Relaxed structures from a DFT study of these cases:
- bulk tetragonal (P4mm) BaTiO3; at -1% biaxial strain in its (001) plane
- bulk cubic perovskite SrRuO3; stress-free
- a shorted capacitor of tetragonal (P4mm) BaTiO3 (001) between SrO-ended SrRuO3(001) electrodes; 17 cation planes thick, ending in TiO2, at -1% biaxial strain, cubic perovskite SrRuO3 strained to fit the film, abrupt single-domain model

They can include metastable forms, forms that only their symmetry keeps from distorting, and reference structures, such as a clean host or a free molecule. Many lattices were held, and may come from another functional. Learned potentials proposed many of the starting structures, and made any amorphous part.

A periodic stack of film and electrode (8 Ba, 36 O, 3 Ru, 4 Sr and 9 Ti atoms), relaxed in r2SCAN+rVV10 with its third lattice vector free:
60
Lattice="3.9256 0 0 0 3.9256 0 0 0 48.3215" pbc="T T T"
Ba 0 0 0.053
O 1.963 0 2.03
O 0 1.963 2.03
Ti 1.963 1.963 2.145
O 1.963 1.963 4.018
Ba 0 0 4.115
O 1.963 0 6.101
O 0 1.963 6.101
Ti 1.963 1.963 6.218
O 1.963 1.963 8.089
Ba 0 0 8.185
O 1.963 0 10.172
O 0 1.963 10.172
Ti 1.963 1.963 10.29
O 1.963 1.963 12.16
Ba 0 0 12.256
O 1.963 0 14.246
O 0 1.963 14.246
Ti 1.963 1.963 14.363
O 1.963 1.963 16.234
Ba 0 0 16.33
O 1.963 0 18.321
O 0 1.963 18.321
Ti 1.963 1.963 18.439
O 1.963 1.963 20.31
Ba 0 0 20.406
O 1.963 0 22.396
O 0 1.963 22.396
Ti 1.963 1.963 22.514
O 1.963 1.963 24.386
Ba 0 0 24.481
O 1.963 0 26.47
O 0 1.963 26.47
Ti 1.963 1.963 26.587
O 1.963 1.963 28.46
Ba 0 0 28.562
O 1.963 0 30.557
O 0 1.963 30.557
Ti 1.963 1.963 30.639
O 1.963 1.963 32.471
Sr 0 0 32.571
O 1.963 0 34.433
O 0 1.963 34.433
Ru 1.963 1.963 34.485
Sr 0 0 36.492
O 1.963 1.963 36.454
O 1.963 0 38.424
O 0 1.963 38.424
Ru 1.963 1.963 38.445
Sr 0 0 40.445
O 1.963 1.963 40.403
O 1.963 0 42.375
O 0 1.963 42.375
Ru 1.963 1.963 42.426
Sr 0 0 44.45
O 1.963 1.963 44.36
O 1.963 0 46.263
O 0 1.963 46.263
Ti 1.963 1.963 46.381
O 1.963 1.963 48.271
